Relaxed point defects in MnAg5Ta4Cs10Te20 (Fdd2)

Each is one defect in a periodic cell, named by the atoms that it adds and removes. Nearby atoms may have rearranged, and its site needn't be the most stable one. Unless it was free, the lattice is the bulk crystal's, which may come from another functional.

One Ag vacancy (Ag9Cs20Mn2Ta8Te40, net moment 7 μB), relaxed in r2SCAN+rVV10:
79
Lattice="0 15.0822 0 0 -7.5411 -13.3363 -15.9674 15.0822 13.3363" pbc="T T T"
Te -1.704 -1.591 -11.807
Cs -1.459 4.058 -11.521
Te -1.445 8.19 -11.473
Cs -3.186 -0.046 -8.527
Te -0.205 2.313 -8.227
Te -3.3 9.808 -8.238
Te -3.152 5.358 -8.056
Cs -0.025 7.571 -8.002
Ag -4.849 3.56 -6.786
Ta -4.82 11.293 -6.684
Ta -1.666 3.764 -6.593
Ag -8.017 11.337 -6.607
Ag -1.604 11.349 -6.631
Te -9.762 12.965 -5.162
Te -3.106 2.18 -5.095
Te -9.132 2.908 -5.086
Te -6.871 4.695 -5.085
Te -6.273 9.725 -5.144
Te -3.402 12.861 -5.132
Te -0.185 5.211 -4.968
Cs -0.025 0.008 -4.946
Cs -9.55 7.428 -4.892
Cs -6.447 15.24 -4.89
Cs -3.098 7.674 -4.783
Cs -4.812 11.255 -1.852
Cs -1.523 3.601 -1.751
Cs -11.117 11.307 -1.848
Te -1.444 13.434 -1.812
Cs -7.896 3.711 -1.562
Te -10.923 5.922 -1.581
Te -4.589 6.026 -1.617
Te -8.088 9.051 -1.596
Te -7.833 13.578 -1.573
Te -11.273 16.545 -1.611
Te -1.646 9.11 -1.499
Te -4.832 16.563 -1.411
Mn -0.161 0.065 -0.409
Ag -3.259 14.65 -0.158
Ta -9.527 7.466 -0.061
Ta -3.13 7.532 -0.024
Ag -6.319 7.561 -0.028
Ag -9.576 15.046 0.025
Ag -15.927 15.073 0.046
Ta -12.758 15.077 -0.015
Ta -6.377 15.024 0.063
Te -11.242 8.836 1.34
Te -4.568 9.098 1.509
Te -11.342 13.515 1.545
Te -14.19 16.683 1.509
Te -8.033 6.05 1.589
Te -5 13.4 1.592
Te -7.844 16.53 1.637
Cs -8.114 11.179 1.747
Te -14.673 22.502 1.739
Cs -4.833 3.823 1.845
Cs -11.09 18.874 1.804
Cs -14.442 11.192 1.857
Cs -9.631 7.593 4.758
Cs -12.808 15.158 4.819
Te -6.443 9.544 4.872
Te -9.529 13.075 4.873
Cs -6.388 15.052 4.89
Te -15.816 12.82 5.109
Te -9.746 17.393 5.136
Te -12.73 20.394 5.074
Te -6.293 20.362 5.129
Te -12.855 9.769 5.257
Mn -7.986 11.304 5.959
Ag -11.154 11.55 6.537
Ta -14.338 11.371 6.723
Ag -14.42 18.871 6.697
Ta -11.222 18.925 6.656
Te -12.887 12.972 8.191
Te -12.643 17.362 8.226
Te -15.813 25.033 8.374
Cs -12.91 22.559 8.543
Cs -14.214 26.595 11.554
Te -14.2 16.224 11.76
Te -14.234 21.031 11.842
